Relaxed structures from a DFT study of atomic H adsorbed on Si(100)-(2×1), with one Br on each dimer atom

They can include metastable forms and reference structures, such as a clean host or a free molecule. Learned potentials proposed many of the starting structures, and made any amorphous part.

A slab (Br8H17Si56, net moment 1 μB), relaxed in r2SCAN+rVV10 with the first 32 atoms held:
81
Lattice="10.8715 0 0 0 10.8715 0 0 0 28" pbc="T T F"
H 0.806 0.806 5.004
H 6.24 0.804 5
H 1.912 1.912 5.004
H 7.349 1.914 5
H 3.524 3.524 5.004
H 8.958 3.522 5
H 4.63 4.63 5.004
H 10.067 4.632 5
H 0.804 6.24 5
H 6.242 6.242 5.004
H 1.914 7.349 5
H 7.348 7.348 5.004
H 3.522 8.958 5
H 8.959 8.959 5.004
H 4.632 10.067 5
H 10.066 10.066 5.004
Si 0 0 5.927
Si 5.436 0 5.927
Si 2.718 2.718 5.927
Si 8.154 2.718 5.927
Si 0 5.436 5.927
Si 5.436 5.436 5.927
Si 2.718 8.154 5.927
Si 8.154 8.154 5.927
Si 4.077 1.359 7.286
Si 9.513 1.359 7.286
Si 1.359 4.077 7.286
Si 6.795 4.077 7.286
Si 4.077 6.795 7.286
Si 9.513 6.795 7.286
Si 1.359 9.513 7.286
Si 6.795 9.513 7.286
Si 8.131 0.023 8.644
Si 5.459 2.695 8.646
Si 10.866 2.735 8.639
Si 8.159 5.419 8.638
Si 2.695 5.459 8.646
Si 0.023 8.131 8.644
Si 5.419 8.16 8.638
Si 2.735 10.866 8.639
Si 4.077 4.077 9.93
Si 9.513 9.513 9.924
Si 1.38 1.38 9.956
Si 9.513 4.077 10.034
Si 6.775 6.775 9.956
Si 4.077 9.513 10.034
Si 6.796 1.359 10.083
Si 1.359 6.796 10.083
Si 0.005 0.005 11.246
Si 8.149 8.15 11.246
Si 2.749 2.749 11.302
Si 5.406 5.406 11.303
Si 8.188 2.723 11.446
Si 10.838 5.431 11.446
Si 2.723 8.188 11.446
Si 5.431 10.839 11.446
Si 9.582 1.3 12.723
Si 4.034 1.361 12.729
Si 1.361 4.034 12.729
Si 6.793 4.119 12.729
Si 4.119 6.793 12.729
Si 9.443 6.855 12.723
Si 6.855 9.444 12.723
Si 1.299 9.582 12.723
Si 2.212 0.5 13.949
Si 0.5 2.212 13.949
Si 7.654 5.942 13.949
Si 5.942 7.654 13.949
Si 10.366 8.659 13.915
Si 8.659 10.367 13.915
Si 5.256 2.898 13.98
Si 2.898 5.256 13.98
H 4.078 4.077 14.132
Br 10.803 8.224 16.048
Br 8.222 10.805 16.047
Br 5.721 2.434 16.087
Br 10.862 2.724 16.051
Br 8.166 5.431 16.051
Br 2.432 5.723 16.086
Br 5.431 8.165 16.051
Br 2.724 10.86 16.051
